Relaxed crystal structures

Th5CSb3 (P63/mcm), relaxed in r2SCAN:
{"group": "P6_3/mcm", "cell": {"a": 9.298, "c": 6.495}, "sites": [["Th", "4d", "1/3", "2/3", 0], ["Th", "6g", 0.2256, 0, 0.25], ["C", "2b", 0, 0, 0], ["Sb", "6g", 0.603, 0, 0.25]]}

Y5Si3H (P63/mcm), relaxed in r2SCAN:
{"group": "P6_3/mcm", "cell": {"a": 8.472, "c": 6.263}, "sites": [["Y", "4d", "1/3", "2/3", 0], ["Y", "6g", 0.2509, 0, 0.25], ["Si", "6g", 0.6128, 0, 0.25], ["H", "2b", 0, 0, 0]]}

Ca5CuPb3 (P63/mcm), relaxed in r2SCAN:
{"group": "P6_3/mcm", "cell": {"a": 9.525, "c": 6.751}, "sites": [["Ca", "4d", "1/3", "2/3", 0], ["Ca", "6g", 0.2536, 0, 0.25], ["Cu", "2b", 0, 0, 0], ["Pb", "6g", 0.5945, 0, 0.25]]}

Ca5CuPb3 (P63/mcm), relaxed in PBEsol:
{"group": "P6_3/mcm", "cell": {"a": 9.456, "c": 6.638}, "sites": [["Ca", "4d", "1/3", "2/3", 0], ["Ca", "6g", 0.254, 0, 0.25], ["Cu", "2b", 0, 0, 0], ["Pb", "6g", 0.5953, 0, 0.25]]}

Ca5CuSi3 (P63/mcm), relaxed in r2SCAN:
{"group": "P6_3/mcm", "cell": {"a": 8.979, "c": 6.433}, "sites": [["Ca", "4d", "1/3", "2/3", 0], ["Ca", "6g", 0.266, 0, 0.25], ["Cu", "2b", 0, 0, 0], ["Si", "6g", 0.5984, 0, 0.25]]}
